Relaxed structures: Ge/Si0.34375Ge0.53125Sn0.125 on Ge(001)

Each layer is strained to the substrate's lattice, and an alloy is one quasirandom cell.

A superlattice of the two layers (Ge76Si15Sn5), relaxed in r2SCAN:
96
Lattice="7.9903 0 0 0 7.9903 0 0 0 34.0535" pbc="T T T"
Ge 4.003 4.023 0.685
Ge 7.986 4.052 0.674
Ge 7.983 7.945 0.654
Ge 4.008 7.97 0.697
Ge 1.99 0.003 2.083
Ge 1.997 4.001 2.089
Ge 5.997 4.04 2.104
Ge 6.005 7.953 2.105
Ge 1.991 2 3.5
Ge 6.001 2.001 3.479
Ge 1.999 5.998 3.508
Ge 5.995 5.997 3.556
Ge 4 1.999 4.906
Ge 7.986 2.001 4.918
Ge 0.013 5.996 4.942
Ge 3.985 5.997 4.942
Ge 0.002 0.008 6.345
Ge 3.993 0.01 6.343
Ge 0.002 3.993 6.343
Ge 3.993 3.99 6.34
Ge 1.998 0.007 7.762
Ge 5.992 0.003 7.758
Ge 1.997 3.991 7.76
Ge 5.993 3.995 7.756
Ge 1.996 2 9.178
Ge 5.993 1.999 9.176
Ge 1.996 5.993 9.176
Ge 5.992 5.993 9.174
Ge 0.001 1.994 10.593
Ge 3.993 2.001 10.588
Ge 3.996 5.988 10.593
Ge 7.987 5.994 10.598
Ge 0 0.004 12.021
Ge 3.993 0.004 11.996
Ge 3.995 3.99 12.015
Ge 7.988 3.989 12.009
Ge 5.977 0.013 13.422
Ge 1.992 3.993 13.428
Ge 5.995 3.978 13.431
Ge 2.01 7.987 13.428
Ge 2.004 1.995 14.844
Ge 2.002 5.99 14.845
Ge 5.985 5.995 14.809
Ge 5.982 1.989 14.876
Ge 7.967 6.024 16.227
Ge 0.016 1.958 16.27
Ge 3.975 2.022 16.306
Ge 4.015 5.959 16.252
Ge 7.977 4.01 17.613
Si 0.003 7.965 17.644
Si 4.001 4.017 17.673
Ge 3.986 7.959 17.67
Ge 5.992 3.984 19.048
Ge 1.993 4.111 19.002
Ge 6.03 7.989 19.034
Ge 1.953 7.863 19.055
Ge 6.039 5.997 20.441
Sn 1.977 2.017 20.51
Ge 6.023 1.98 20.48
Si 1.945 5.959 20.52
Ge 4.008 5.936 21.796
Ge 4.105 2.053 21.949
Si 7.96 5.968 21.898
Ge 7.891 1.994 22.045
Ge 4.148 4.042 23.317
Si 7.849 4.049 23.284
Sn 4.009 7.94 23.44
Ge 7.951 7.907 23.402
Sn 1.964 4.105 24.714
Si 6.047 4.029 24.789
Si 1.882 7.856 24.845
Si 6.088 7.969 24.909
Ge 6.059 2.025 26.225
Ge 6.049 5.975 26.224
Sn 1.953 1.912 26.323
Si 1.944 6.069 26.33
Ge 4.01 5.988 27.611
Ge 4.111 2.023 27.74
Si 7.974 6.018 27.663
Si 7.884 1.983 27.789
Si 7.93 7.956 29.046
Si 4.022 4.05 29.051
Ge 7.962 4.04 29.052
Ge 4.051 7.953 29.082
Ge 2.025 4.114 30.396
Ge 1.956 7.881 30.378
Ge 5.965 4.039 30.486
Ge 6.03 7.956 30.52
Sn 2 1.997 31.871
Ge 5.996 2.01 31.885
Si 1.969 6.001 31.871
Ge 6.02 5.988 31.957
Si 0.041 5.987 33.283
Ge 3.951 6.005 33.284
Ge 4.084 1.994 33.381
Ge 7.907 2.014 33.38
